Relaxed point defects in LaYO3 (C2)

Each is one defect in a periodic cell, named by the atoms that it adds and removes. Nearby atoms may have rearranged, and its site needn't be the most stable one. Unless it was free, the lattice is the bulk crystal's, which may come from another functional.

One interstitial K atom (KLa16O48Y16, charge +1), loosely relaxed in r2SCAN:
81
Lattice="0 10.9545 0 7.7801 0 -7.8017 -7.787 0 -7.8022" pbc="T T T"
La -0.01 5.395 -15.583
La -0.008 10.951 -15.585
O 0.255 1.649 -13.89
Y 1.988 3.093 -13.577
Y 1.936 8.52 -13.613
O -0.088 9.629 -13.483
La -1.695 3.033 -13.319
O 0.186 4.59 -13.306
Y 0.546 0.426 -11.991
O 1.673 6.946 -11.87
O 2.361 10.007 -11.883
O -1.909 7.424 -11.779
Y 3.882 6.156 -11.692
K -1.943 10.181 -11.733
O 2.017 1.957 -11.609
O -2.296 4.537 -11.545
O -1.374 1.642 -11.442
Y -0.288 5.798 -11.437
O 4.016 4.473 -10.148
O -3.871 9.936 -10.117
O -0.064 10.126 -10.056
La 1.717 8.545 -10.033
O -3.999 1.96 -9.874
O 0.098 4.19 -9.907
Y -1.928 3.059 -9.797
O 3.816 7.444 -9.783
O 4.105 1.514 -9.571
O -3.723 6.939 -9.566
Y -2.015 8.304 -9.624
La 2.164 3.038 -9.544
O -0.192 7.112 -9.478
La -5.684 8.487 -9.534
La -3.691 0.318 -8.081
La 4.107 5.743 -8.091
O -1.667 1.665 -7.975
O -2.174 4.543 -7.999
O 6.146 7.088 -8.025
O 5.594 9.943 -7.999
O -5.749 4.038 -7.844
La -0.001 5.463 -7.781
O 2.034 9.516 -7.835
La 0.001 10.925 -7.804
O 5.743 4.007 -7.738
O -2.046 9.493 -7.74
O 1.652 1.665 -7.613
O 2.173 4.504 -7.576
O -6.175 7.123 -7.6
O -5.627 9.985 -7.578
La 3.662 0.301 -7.529
La -4.139 5.777 -7.493
La 5.611 8.373 -6.194
La -2.162 3.052 -6.051
O 0.156 7.12 -6.081
O -4.066 1.533 -6.025
O 3.702 6.967 -6.021
Y 1.921 3.099 -5.827
O -3.823 7.45 -5.799
Y 1.93 8.522 -5.771
O 3.927 1.939 -5.702
O -0.08 4.162 -5.682
La -1.715 8.527 -5.542
O 0.203 10.057 -5.487
O -4.016 4.492 -5.437
O 3.708 9.949 -5.434
Y 0.271 5.796 -4.161
O 1.531 1.515 -4.105
O 2.283 4.513 -4.056
O -1.882 1.902 -4.008
Y -3.826 0.679 -3.898
Y 3.486 0.706 -3.915
Y 3.875 6.124 -3.912
O 1.875 7.356 -3.788
O -1.69 6.939 -3.71
O -2.288 9.986 -3.72
Y -0.347 0.306 -3.614
O -0.203 4.6 -2.27
La 1.67 3.103 -2.207
O 0.066 9.634 -2.099
Y -1.957 3.055 -2.021
Y -1.955 8.509 -2.007
O -0.184 1.648 -1.691

One interstitial K atom (KLa16O48Y16, charge -1), loosely relaxed in r2SCAN:
81
Lattice="0 10.9545 0 7.7801 0 -7.8017 -7.787 0 -7.8022" pbc="T T T"
O 0.281 1.639 -13.948
O -0.074 9.632 -13.5
O 0.193 4.592 -13.362
La -1.691 3.02 -13.329
Y 0.619 0.428 -12.053
O 1.68 6.935 -11.903
O 2.4 9.999 -11.904
K -1.994 10.51 -11.876
O -1.893 7.444 -11.839
O 2.088 1.973 -11.68
O -2.285 4.571 -11.6
Y -0.279 5.823 -11.482
O -1.033 1.82 -11.397
O 3.988 4.473 -10.18
O -3.689 9.91 -10.179
O -3.899 1.992 -10.09
La 1.705 8.555 -10.068
O -0.129 10.103 -10.13
O 0.111 4.273 -9.927
Y -1.91 3.099 -9.842
O 3.77 7.414 -9.801
Y 5.775 8.512 -9.807
Y -1.994 8.412 -9.719
O 4.068 1.516 -9.612
La 2.126 3.055 -9.607
O -3.7 6.97 -9.613
La -5.66 8.584 -9.616
O -0.17 7.146 -9.539
La -3.735 0.364 -8.195
La 4.096 5.744 -8.107
O -1.666 1.694 -8.035
O -2.165 4.56 -8.03
O 6.114 7.086 -8.015
O 5.557 9.966 -8.01
O -5.737 4.042 -7.912
O 2.007 9.549 -7.885
La -7.708 10.947 -7.865
O 5.733 4.007 -7.751
La -0.008 5.52 -7.825
O -2.031 9.507 -7.763
La -0.033 10.946 -7.838
O 1.633 1.696 -7.671
O 2.153 4.54 -7.643
La -4.134 5.811 -7.571
O -6.187 7.116 -7.632
La 3.653 0.342 -7.542
O -5.534 9.92 -7.535
La 5.611 8.423 -6.19
O -4.052 1.542 -6.092
La -2.138 3.04 -6.09
O 3.689 6.98 -6.052
O 0.132 7.144 -6.097
Y 1.936 3.14 -5.856
Y -5.843 8.502 -5.857
Y -5.774 3.097 -5.842
O -3.825 7.434 -5.827
Y 1.909 8.529 -5.811
O 3.915 1.92 -5.69
O -0.09 4.224 -5.73
La -1.74 8.554 -5.572
O -4.005 4.495 -5.492
O 3.659 9.936 -5.471
O 0.187 10.066 -5.528
O 1.346 1.686 -4.282
Y 0.264 5.805 -4.173
O 2.287 4.542 -4.079
O -1.883 1.906 -4.043
Y 3.206 0.579 -3.891
Y -3.786 0.69 -3.948
Y -3.91 6.137 -3.925
Y 3.871 6.15 -3.93
O 1.866 7.372 -3.826
O -1.723 6.927 -3.734
O -2.287 9.981 -3.735
Y -0.277 0.257 -3.573
O -0.22 4.575 -2.311
La 1.646 3.015 -2.244
Y -1.986 3.047 -2.061
O -0.039 9.467 -2.046
O -0.322 1.643 -1.687
La -0.004 5.407 -0.042

One interstitial K atom (KLa16O48Y16, atomic moments summing to 0.5 μB), relaxed in r2SCAN:
81
Lattice="0 10.9545 0 7.7801 0 -7.8017 -7.787 0 -7.8022" pbc="T T T"
O 0.25 1.681 -13.916
Y 1.99 3.111 -13.592
Y 1.921 8.531 -13.606
La -1.709 3.034 -13.351
O -0.125 9.652 -13.434
O 0.188 4.6 -13.322
Y 0.525 0.449 -12.008
O 1.667 6.957 -11.872
O 2.366 10.03 -11.932
Y 3.873 6.168 -11.693
O -1.922 7.351 -11.713
O 2.008 1.985 -11.623
O -2.301 4.503 -11.564
O -1.549 1.534 -11.52
Y -0.269 5.79 -11.446
K -1.881 9.972 -11.424
O 4.014 4.483 -10.148
O -4.031 10.008 -10.12
La 1.746 8.592 -10.038
O 0.182 10.356 -10.025
O -3.996 1.988 -9.858
O 0.08 4.164 -9.926
Y -1.944 3.033 -9.814
O 3.822 7.461 -9.793
O 4.103 1.515 -9.585
O -3.866 6.856 -9.607
La 2.16 3.049 -9.542
O -0.089 7.121 -9.515
La -5.715 8.489 -9.544
Y -2.059 8.026 -9.381
La -3.713 0.32 -8.094
La 4.099 5.765 -8.091
O -1.665 1.643 -7.994
O -2.208 4.447 -8.038
O 6.142 7.111 -8.009
O 5.59 9.946 -8.006
O -5.758 4.035 -7.855
La 7.759 0.007 -7.782
O 5.741 4.021 -7.757
La -7.781 5.413 -7.796
La -0.058 5.477 -7.781
O 2.072 9.511 -7.808
O -2.039 9.573 -7.8
La 0.018 10.946 -7.779
O 1.654 1.683 -7.615
O 2.17 4.522 -7.58
O -6.185 7.133 -7.581
O -5.661 9.993 -7.562
La 3.674 0.312 -7.527
La -4.104 5.802 -7.471
La -2.169 3.026 -6.076
O 0.233 7.115 -6.073
La 5.618 8.413 -6.144
O -4.077 1.538 -6.033
O 3.716 6.981 -6.018
O 3.922 1.987 -5.767
Y 1.913 3.099 -5.84
Y 1.959 8.532 -5.75
O -0.103 4.162 -5.688
O -3.862 7.493 -5.75
La -1.704 8.479 -5.615
O 0.219 10.036 -5.475
O -4.002 4.496 -5.429
O 3.802 9.965 -5.419
Y 0.277 5.797 -4.172
O 1.585 1.501 -4.11
O 2.27 4.504 -4.073
O -1.868 1.893 -4.019
Y -3.827 0.679 -3.918
Y 3.609 0.741 -3.925
Y 3.865 6.103 -3.923
O 1.867 7.356 -3.793
O -1.689 6.937 -3.731
O -2.287 9.985 -3.744
Y -0.324 0.292 -3.626
O -0.206 4.598 -2.281
La 1.678 3.093 -2.218
O 0.044 9.637 -2.094
Y -1.96 3.061 -2.036
Y -1.956 8.521 -2.024
O -0.189 1.647 -1.699
